Relaxed crystal structures

InTaN2 (P4/nmm), relaxed in r2SCAN:
{"group": "P4/nmm", "origin": 2, "cell": {"a": 4.043, "c": 7.471}, "sites": [["In", "2c", 0.25, 0.25, 0.8647], ["Ta", "2c", 0.25, 0.25, 0.415], ["N", "2c", 0.25, 0.25, 0.1677], ["N", "2b", 0.75, 0.25, 0.5]]}

InTaN2 (Ima2), relaxed in r2SCAN:
{"group": "Ima2", "cell": {"a": 6.051, "b": 8.309, "c": 5.449}, "sites": [["In", "4b", 0.25, 0.1303, 0], ["Ta", "4b", 0.25, 0.6295, 0.0668], ["N", "4a", 0, 0, 0.684], ["N", "4b", 0.25, 0.6596, 0.7167]]}

Ba3InN3 (P63/m), relaxed in r2SCAN:
{"group": "P6_3/m", "cell": {"a": 8.163, "c": 5.85}, "sites": [["Ba", "6h", 0.3549, 0.2834, 0.25], ["In", "2c", "1/3", "2/3", 0.25], ["N", "6h", 0.0888, 0.3939, 0.25]]}

Sr3InN3 (P63/m), relaxed in r2SCAN:
{"group": "P6_3/m", "cell": {"a": 7.792, "c": 5.441}, "sites": [["Sr", "6h", 0.3489, 0.2797, 0.25], ["In", "2c", "1/3", "2/3", 0.25], ["N", "6h", 0.0769, 0.3819, 0.25]]}

Sr3InN3 (P63/m), relaxed in r2SCANh:
{"group": "P6_3/m", "cell": {"a": 7.776, "c": 5.436}, "sites": [["Sr", "6h", 0.3486, 0.2796, 0.25], ["In", "2c", "1/3", "2/3", 0.25], ["N", "6h", 0.0773, 0.3826, 0.25]]}

In3B7N10 (P-6), relaxed in r2SCAN:
{"group": "P-6", "cell": {"a": 6.577, "c": 18.711}, "sites": [["In", "3j", 0.3333, -0.0001, 0], ["N", "3j", 0.6668, 0.0001, 0], ["In", "6l", 0.6668, 0.0001, 0.1264], ["N", "6l", 0.3333, -0.0001, 0.1258], ["B", "2h", "1/3", "2/3", 0.3172], ["B", "6l", 0.7617, 0.8091, 0.3148], ["B", "6l", 0.9048, 0.5236, 0.316], ["N", "2i", "2/3", "1/3", 0.3162], ["N", "6l", 0.2382, 0.1907, 0.3143], ["N", "6l", 0.0953, 0.4763, 0.317], ["N", "1d", "1/3", "2/3", 0.5], ["N", "3k", 0.7619, 0.8095, 0.5], ["N", "3k", 0.9048, 0.5238, 0.5], ["B", "1f", "2/3", "1/3", 0.5], ["B", "3k", 0.2381, 0.1905, 0.5], ["B", "3k", 0.0953, 0.4762, 0.5]]}

In4B9N13 (P-6m2), relaxed in r2SCAN:
{"group": "P-6m2", "cell": {"a": 7.477, "c": 18.795}, "sites": [["In", "2g", 0, 0, 0.1281], ["In", "6n", 0.4999, 0.5001, 0.1278], ["N", "2i", "2/3", "1/3", 0.1274], ["N", "6n", 0.1667, 0.8333, 0.1272], ["N", "1a", 0, 0, 0], ["N", "3j", 0.5, 0.5, 0], ["In", "1e", "2/3", "1/3", 0], ["In", "3j", 0.1665, 0.8335, 0], ["N", "2g", 0, 0, 0.3128], ["N", "2h", "1/3", "2/3", 0.3172], ["N", "2i", "2/3", "1/3", 0.3193], ["N", "12o", 0.3335, 0.0001, 0.3166], ["B", "6n", 0.1113, 0.8887, 0.3148], ["B", "6n", 0.4444, 0.5556, 0.3171], ["B", "6n", 0.7776, 0.2224, 0.3174], ["B", "1b", 0, 0, 0.5], ["B", "1d", "1/3", "2/3", 0.5], ["B", "1f", "2/3", "1/3", 0.5], ["B", "6m", 0.3333, 0, 0.5], ["N", "3k", 0.1111, 0.8889, 0.5], ["N", "3k", 0.4444, 0.5556, 0.5], ["N", "3k", 0.7778, 0.2222, 0.5]]}

In4B9N13 (P-3m1), relaxed in r2SCAN:
{"group": "P-3m1", "cell": {"a": 7.464, "c": 12.899}, "sites": [["In", "2d", "1/3", "2/3", 0.0923], ["In", "6i", 0.8333, 0.1667, 0.0923], ["N", "2d", "2/3", "1/3", 0.091], ["N", "6i", 0.1666, 0.8334, 0.0918], ["B", "6i", 0.2221, 0.7779, 0.3653], ["B", "6i", 0.5555, 0.4445, 0.3641], ["B", "6i", 0.8891, 0.1109, 0.3685], ["N", "6i", 0.1111, 0.8889, 0.3696], ["N", "6i", 0.4444, 0.5556, 0.3642], ["N", "6i", 0.7779, 0.2221, 0.3644]]}

In4B9N13 (Cm), relaxed in r2SCAN:
{"group": "Cm", "cell": {"a": 12.95, "b": 7.477, "c": 18.803, "beta": 88.48}, "sites": [["N", "2a", 0, 0, 0.013], ["N", "2a", 0.5, 0, 0.013], ["N", "4b", 0.2499, 0.25, 1.013], ["In", "2a", 0.1666, 0, 0.013], ["In", "2a", 0.6667, 0, 0.013], ["In", "4b", 0.4166, 0.2502, 1.013], ["In", "2a", -0.005, 0, 0.1411], ["In", "2a", 0.495, 0, 0.1408], ["In", "4b", 0.2451, 0.2499, 0.1408], ["N", "2a", 0.1617, 0, 0.1403], ["N", "2a", 0.6617, 0, 0.1404], ["N", "4b", 0.4118, 0.25, 0.1402], ["In", "2a", 0.0049, 0, 0.8851], ["In", "2a", 0.5049, 0, 0.8854], ["In", "4b", 0.2549, 0.25, 0.885], ["N", "2a", 0.1716, 0, 0.8857], ["N", "2a", 0.6716, 0, 0.8858], ["N", "4b", 0.4215, 0.25, 0.8858], ["N", "2a", -0.0259, 0, 0.3259], ["N", "2a", 0.3072, 0, 0.3302], ["N", "2a", 0.6404, 0, 0.3322], ["N", "4b", -0.0261, 0.3334, 0.3298], ["N", "4b", 0.3072, 0.3333, 0.3289], ["N", "4b", 0.6405, 0.3332, 0.3299], ["B", "2a", 0.0853, 0, 0.3283], ["B", "2a", 0.4183, 0, 0.3302], ["B", "2a", 0.7515, 0, 0.3299], ["B", "4b", 0.085, 0.3335, 0.3307], ["B", "4b", 0.4183, 0.333, 0.3276], ["B", "4b", 0.7516, 0.3334, 0.33], ["B", "2a", -0.0332, 0, 0.513], ["B", "2a", 0.3001, 0, 0.5129], ["B", "2a", 0.6334, 0, 0.513], ["B", "4b", -0.0332, 0.3333, 0.5129], ["B", "4b", 0.3001, 0.3333, 0.513], ["B", "4b", 0.6334, 0.3333, 0.513], ["N", "2a", 0.0779, 0, 0.513], ["N", "2a", 0.4112, 0, 0.5129], ["N", "2a", 0.7445, 0, 0.513], ["N", "4b", 0.0779, 0.3333, 0.513], ["N", "4b", 0.4112, 0.3333, 0.5129], ["N", "4b", 0.7445, 0.3333, 0.513], ["N", "2a", -0.0404, 0, 0.6987], ["N", "2a", 0.293, 0, 0.6957], ["N", "2a", 0.6263, 0, 0.6949], ["N", "4b", -0.0403, 0.3334, 0.6951], ["N", "4b", 0.2928, 0.3332, 0.6985], ["N", "4b", 0.6263, 0.3333, 0.6956], ["B", "2a", 0.0709, 0, 0.6965], ["B", "2a", 0.4041, 0, 0.6952], ["B", "2a", 0.7371, 0, 0.6978], ["B", "4b", 0.0708, 0.3334, 0.6951], ["B", "4b", 0.4041, 0.333, 0.698], ["B", "4b", 0.7373, 0.3336, 0.6963]]}
